Relaxed crystal structures

CsTi3Bi5 (P6/mmm), relaxed in r2SCAN+rVV10:
{"group": "P6/mmm", "cell": {"a": 5.782, "c": 9.396}, "sites": [["Cs", "1a", 0, 0, 0], ["Ti", "3g", 0.5, 0, 0.5], ["Bi", "1b", 0, 0, 0.5], ["Bi", "4h", "1/3", "2/3", 0.2419]]}

TiRuP (P-62m), relaxed in r2SCAN+rVV10:
{"group": "P-62m", "cell": {"a": 6.212, "c": 3.653}, "sites": [["Ti", "3g", 0.5828, 0, 0.5], ["Ru", "3f", 0.251, 0, 0], ["P", "2c", "1/3", "2/3", 0], ["P", "1b", 0, 0, 0.5]]}

Ti3Ru3SiP2 (P-62m), relaxed in r2SCAN+rVV10:
{"group": "P-62m", "cell": {"a": 6.238, "c": 3.674}, "sites": [["Ti", "3g", 0.5739, 0, 0.5], ["Ru", "3f", 0.2534, 0, 0], ["P", "2c", "1/3", "2/3", 0], ["Si", "1b", 0, 0, 0.5]]}

TiCoSi (P-62m), relaxed in r2SCAN+rVV10:
{"group": "P-62m", "cell": {"a": 6.042, "c": 3.63}, "sites": [["Ti", "3f", 0.4316, 0, 0], ["Co", "3g", 0.7547, 0, 0.5], ["Si", "1a", 0, 0, 0], ["Si", "2d", "1/3", "2/3", 0.5]]}

TiOsP (P-62m), relaxed in r2SCAN+rVV10:
{"group": "P-62m", "cell": {"a": 6.221, "c": 3.691}, "sites": [["Ti", "3g", 0.5831, 0, 0.5], ["Os", "3f", 0.2525, 0, 0], ["P", "2c", "1/3", "2/3", 0], ["P", "1b", 0, 0, 0.5]]}

Ti3Os3SiP2 (P-62m), relaxed in r2SCAN+rVV10:
{"group": "P-62m", "cell": {"a": 6.238, "c": 3.722}, "sites": [["Ti", "3g", 0.5739, 0, 0.5], ["Os", "3f", 0.254, 0, 0], ["P", "2c", "1/3", "2/3", 0], ["Si", "1b", 0, 0, 0.5]]}

Ti3Os3Si2P (P-62m), relaxed in r2SCAN+rVV10:
{"group": "P-62m", "cell": {"a": 6.369, "c": 3.612}, "sites": [["Ti", "3g", 0.5829, 0, 0.5], ["Os", "3f", 0.2481, 0, 0], ["Si", "2c", "1/3", "2/3", 0], ["P", "1b", 0, 0, 0.5]]}

Ti3Rh3SiP2 (P-62m), relaxed in r2SCAN+rVV10:
{"group": "P-62m", "cell": {"a": 6.259, "c": 3.656}, "sites": [["Ti", "3g", 0.58, 0, 0.5], ["Rh", "3f", 0.2581, 0, 0], ["P", "2c", "1/3", "2/3", 0], ["Si", "1b", 0, 0, 0.5]]}

Ti3Ru2RhSiP2 (Amm2), relaxed in r2SCAN+rVV10:
{"group": "Amm2", "cell": {"a": 3.712, "b": 10.748, "c": 6.217}, "sites": [["Ti", "2b", 0.5, 0, 0.578], ["Ti", "4e", 0.5, 0.2845, 0.7078], ["Rh", "2a", 0, 0, 0.2519], ["Ru", "4d", 0, 0.1263, 0.8699], ["P", "4d", 0, 0.3335, -0.0027], ["Si", "2b", 0.5, 0, -0.0001]]}

Ti3RuRh2SiP2 (Amm2), relaxed in r2SCAN+rVV10:
{"group": "Amm2", "cell": {"a": 3.696, "b": 10.813, "c": 6.208}, "sites": [["Ti", "2b", 0.5, 0, 0.574], ["Ti", "4e", 0.5, 0.2908, 0.716], ["Ru", "2a", 0, 0, 0.2611], ["Rh", "4d", 0, 0.127, 0.8757], ["P", "4d", 0, 0.3322, 0.0032], ["Si", "2b", 0.5, 0, 0.0031]]}

Ti3Rh3Si2P (P-6), relaxed in r2SCAN+rVV10:
{"group": "P-6", "cell": {"a": 6.259, "c": 3.713}, "sites": [["Ti", "3k", 0.5774, 0.0027, 0.5], ["Rh", "3j", 0.257, 0.0048, 0], ["P", "1e", "2/3", "1/3", 0], ["Si", "1c", "1/3", "2/3", 0], ["Si", "1b", 0, 0, 0.5]]}

Ti3Ru2OsP3 (Amm2), relaxed in r2SCAN+rVV10:
{"group": "Amm2", "cell": {"a": 3.665, "b": 10.748, "c": 6.224}, "sites": [["Ti", "2b", 0.5, 0, 0.583], ["Ti", "4e", 0.5, 0.2932, 0.7132], ["Os", "2a", 0, 0, 0.2532], ["Ru", "4d", 0, 0.1262, 0.8773], ["P", "4d", 0, 0.3329, 0.0043], ["P", "2b", 0.5, 0, -0.0023]]}

Ti3Ru3AsP2 (P-62m), relaxed in r2SCAN+rVV10:
{"group": "P-62m", "cell": {"a": 6.215, "c": 3.777}, "sites": [["Ti", "3g", 0.5723, 0, 0.5], ["Ru", "3f", 0.2589, 0, 0], ["P", "2c", "1/3", "2/3", 0], ["As", "1b", 0, 0, 0.5]]}

Ti6Ru6AsP5 (P-62m), relaxed in r2SCAN:
{"group": "P-62m", "cell": {"a": 6.224, "c": 7.453}, "sites": [["Ti", "3f", 0.5745, 0, 0], ["Ti", "3g", 0.5802, 0, 0.5], ["Ru", "6i", 0.2549, 0, 0.2567], ["P", "4h", "1/3", "2/3", 0.251], ["As", "1a", 0, 0, 0], ["P", "1b", 0, 0, 0.5]]}

Ti6Ru6AsP5 (Imm2), relaxed in r2SCAN:
{"group": "Imm2", "cell": {"a": 7.444, "b": 10.787, "c": 6.227}, "sites": [["Ti", "2a", 0, 0, 0.574], ["Ti", "4d", 0, 0.2105, 0.2112], ["Ti", "2b", 0, 0.5, 0.0813], ["Ti", "4d", 0, 0.2885, 0.7123], ["Ru", "4c", 0.2568, 0, 0.2554], ["Ru", "8e", 0.2592, 0.1275, 0.8733], ["P", "8e", 0.2497, 0.3334, 0.0006], ["As", "2a", 0, 0, -0.0035], ["P", "2b", 0, 0.5, 0.5037]]}

Ti6Ru3Os3AsP5 (P31m), relaxed in r2SCAN:
{"group": "P31m", "cell": {"a": 6.231, "c": 7.487}, "sites": [["Ti", "3c", 0.5765, 0, 0], ["Ti", "3c", 0.5799, 0, 0.5005], ["Ru", "3c", 0.2551, 0, 0.2577], ["Os", "3c", 0.2559, 0, 0.7434], ["P", "2b", "1/3", "2/3", 0.251], ["P", "2b", "1/3", "2/3", 0.7499], ["As", "1a", 0, 0, 0.0036], ["P", "1a", 0, 0, 0.4988]]}

Ti3Ru3As2P (P-6), relaxed in r2SCAN+rVV10:
{"group": "P-6", "cell": {"a": 6.313, "c": 3.762}, "sites": [["Ti", "3k", 0.5872, 0.0178, 0.5], ["Ru", "3j", 0.261, 0.0128, 0], ["P", "1e", "2/3", "1/3", 0], ["As", "1c", "1/3", "2/3", 0], ["As", "1b", 0, 0, 0.5]]}

Ti3Ru3AsP2 (P3), relaxed in r2SCAN:
{"group": "P3", "cell": {"a": 6.275, "c": 7.436}, "sites": [["Ti", "3d", 0.5834, 0.0099, -0.003], ["Ti", "3d", 0.5869, 0.0092, 0.504], ["Ru", "3d", 0.2571, 0.012, 0.2615], ["Ru", "3d", 0.2544, 0.0008, 0.7464], ["As", "1b", "1/3", "2/3", 0.2502], ["P", "1b", "1/3", "2/3", 0.7501], ["P", "1c", "2/3", "1/3", 0.251], ["P", "1c", "2/3", "1/3", 0.7493], ["As", "1a", 0, 0, 0.0037], ["P", "1a", 0, 0, 0.5038]]}

Ti3Ru3AsP2 (P3), relaxed in r2SCAN+rVV10:
{"group": "P3", "cell": {"a": 6.262, "c": 7.414}, "sites": [["Ti", "3d", 0.5832, 0.0094, -0.003], ["Ti", "3d", 0.5867, 0.0088, 0.5038], ["Ru", "3d", 0.2568, 0.0117, 0.2611], ["Ru", "3d", 0.2542, 0.0006, 0.7462], ["As", "1b", "1/3", "2/3", 0.2501], ["P", "1b", "1/3", "2/3", 0.7498], ["P", "1c", "2/3", "1/3", 0.2509], ["P", "1c", "2/3", "1/3", 0.7492], ["As", "1a", 0, 0, 0.0034], ["P", "1a", 0, 0, 0.5036]]}

Ti3Ru3AsP2 (Cm), relaxed in r2SCAN+rVV10:
{"group": "Cm", "cell": {"a": 12.71, "b": 7.094, "c": 6.397, "beta": 119.98}, "sites": [["Ti", "2a", 0, 0, 0], ["Ti", "2a", 0.0753, 0, 0.601], ["Ti", "2a", 0.2782, 0, 0.1742], ["Ti", "2a", 0.4908, 0, 0.9864], ["Ti", "2a", 0.599, 0, 0.6212], ["Ti", "2a", 0.783, 0, 0.163], ["Ru", "4b", 0.1692, 0.2834, 0.3417], ["Ru", "4b", 0.284, 0.2306, 0.833], ["Ru", "4b", 0.4161, 0.2221, 0.6021], ["P", "2a", 0.2601, 0, 0.5456], ["P", "2a", 0.8123, 0, 0.6258], ["As", "4b", 0.4556, 0.246, 0.2585], ["P", "4b", 0.1221, 0.2509, 0.9263]]}

Ti3Ru3AsP2 (Pnma), relaxed in r2SCAN+rVV10:
{"group": "Pnma", "cell": {"a": 6.186, "b": 11.379, "c": 7.169}, "sites": [["Ti", "4c", 0.0214, 0.25, 0.1801], ["Ti", "8d", 0.0289, 0.5781, 0.1793], ["Ru", "4c", 0.1587, 0.25, 0.5454], ["Ru", "8d", 0.1526, 0.5796, 0.5665], ["As", "4c", 0.2631, 0.25, 0.873], ["P", "8d", 0.2698, 0.5824, 0.8754]]}
